Relaxed point defects in GaAl3P4 (Pmn21)

Each is one defect in a periodic cell, named by the atoms that it adds and removes. Nearby atoms may have rearranged, and its site needn't be the most stable one. Unless it was free, the lattice is the bulk crystal's, which may come from another functional.

Ga in place of one P atom (Al60Ga21P79, charge -2), relaxed in r2SCAN:
160
Lattice="-15.4492 0 0 -7.7246 -6.685 12.7031 -7.7246 13.37 6.3515" pbc="T T T"
P -15.449 -1.102 2.378
P -11.577 -1.147 2.365
P -7.724 -1.129 2.376
P -3.872 -1.147 2.366
P -17.422 2.206 2.377
P -13.477 2.207 2.38
P -9.654 2.22 2.369
P -5.796 2.22 2.37
Ga -11.584 1.084 3.16
Al -7.724 1.107 3.16
Ga -3.864 1.084 3.159
Al -15.449 1.151 3.156
Al -17.39 4.457 3.182
Al -13.509 4.458 3.182
Al -9.647 4.461 3.164
Al -5.803 4.461 3.165
P -17.376 -2.223 5.544
P -13.522 -2.223 5.543
P -9.653 -2.228 5.544
P -5.795 -2.228 5.545
P -19.312 1.116 5.543
P -15.448 1.129 5.547
P -11.584 1.116 5.544
P -7.724 1.117 5.539
P -9.653 4.462 5.547
P -5.797 4.462 5.549
P -7.724 7.799 5.548
P -21.244 11.147 5.548
P -17.377 11.147 5.546
P -13.519 11.147 5.548
P -9.653 11.146 5.548
P -17.405 4.443 5.583
P -13.495 4.445 5.583
P -19.305 7.799 5.551
P -15.449 7.83 5.578
P -11.591 7.799 5.552
Al -19.311 -1.105 6.336
Ga -15.449 -1.096 6.345
Al -11.587 -1.106 6.335
Al -9.658 2.231 6.336
Al -5.79 2.23 6.336
Ga -15.451 5.574 6.318
Al -21.236 8.91 6.336
Al -9.66 8.911 6.337
Al -19.306 12.259 6.34
Ga -15.449 12.26 6.348
Al -11.59 12.259 6.341
Ga -7.724 -1.108 6.35
Al -17.386 2.23 6.362
Al -13.511 2.231 6.361
Al -19.311 5.569 6.361
Al -11.588 5.569 6.361
Ga -7.725 5.568 6.352
Al -17.375 8.915 6.355
Al -13.522 8.915 6.355
Ga -7.723 12.271 6.351
P -17.385 -4.45 8.724
P -9.652 -4.455 8.709
P -5.801 -4.452 8.71
P -13.517 -4.45 8.723
P -19.307 -1.11 8.708
P -15.451 -1.119 8.726
P -11.595 -1.111 8.707
P -7.727 -1.108 8.714
P -21.233 2.234 8.711
P -17.384 2.214 8.743
P -13.514 2.215 8.742
P -9.668 2.235 8.711
P -19.318 5.575 8.741
P -15.45 5.555 8.723
P -11.581 5.576 8.741
P -7.725 5.564 8.732
P -21.248 8.91 8.719
P -17.386 8.898 8.734
P -13.513 8.898 8.735
P -9.651 8.911 8.72
Al -21.235 -2.224 9.509
Al -17.385 -2.222 9.524
Al -13.516 -2.222 9.525
Al -9.666 -2.225 9.506
Ga -19.317 1.109 9.541
Al -15.448 1.107 9.534
Ga -11.581 1.107 9.541
Al -7.725 1.133 9.505
Al -21.242 4.455 9.531
Al -17.38 4.453 9.519
Al -13.517 4.453 9.519
Al -9.656 4.456 9.531
Al -23.174 7.793 9.522
Ga -19.32 7.799 9.536
Al -15.449 7.777 9.512
Ga -11.579 7.8 9.537
Al -21.246 11.142 9.514
Al -17.377 11.125 9.52
Al -13.52 11.125 9.521
Al -9.65 11.142 9.515
P -9.66 -2.225 11.849
P -23.174 1.127 11.849
P -19.315 -5.563 11.906
P -15.449 -5.567 11.895
P -11.584 -5.564 11.906
P -7.724 -5.555 11.909
P -21.238 -2.224 11.852
P -17.38 -2.222 11.899
P -13.518 -2.222 11.9
P -19.321 1.117 11.915
P -15.448 1.117 11.91
P -11.578 1.116 11.916
P -25.107 4.461 11.907
P -21.241 4.46 11.907
P -17.378 4.456 11.901
P -13.52 4.456 11.901
P -23.174 7.803 11.902
P -19.315 7.806 11.91
P -15.449 7.791 11.893
P -11.584 7.806 11.911
Al -17.38 -4.453 12.695
Al -13.518 -4.453 12.695
Al -21.239 -4.423 12.706
Al -9.659 -4.423 12.704
Al -19.332 -1.125 12.704
Ga -15.449 -1.116 12.707
Al -11.565 -1.126 12.704
Al -25.078 2.221 12.707
Al -21.27 2.22 12.708
Al -17.387 2.224 12.706
Al -13.511 2.225 12.707
Ga -23.174 5.572 12.708
Al -19.31 5.575 12.701
Ga -15.449 5.569 12.712
Al -11.589 5.574 12.702
Al -25.102 8.92 12.699
Al -21.246 8.921 12.698
Al -17.376 8.91 12.69
Al -13.523 8.911 12.691
Ga -23.175 -1.107 12.773
Ga -23.176 -1.129 15.117
P -19.274 -1.128 15.079
P -15.45 -1.116 15.08
P -11.626 -1.129 15.078
P -17.387 2.227 15.083
P -13.511 2.227 15.084
P -25.112 2.275 15.08
P -21.236 2.275 15.083
P -27.048 5.597 15.078
P -23.174 5.577 15.084
P -19.3 5.597 15.077
P -15.45 5.575 15.09
Ga -27.009 1.1 15.862
Al -23.173 1.111 15.881
Ga -19.336 1.101 15.863
Al -15.449 1.115 15.869
Al -25.122 4.475 15.868
Al -21.224 4.475 15.869
Al -17.382 4.458 15.872
Al -13.516 4.458 15.872
Ga -27.048 7.815 15.883
Al -23.174 7.803 15.87
Ga -19.302 7.814 15.882
Al -15.45 7.808 15.883
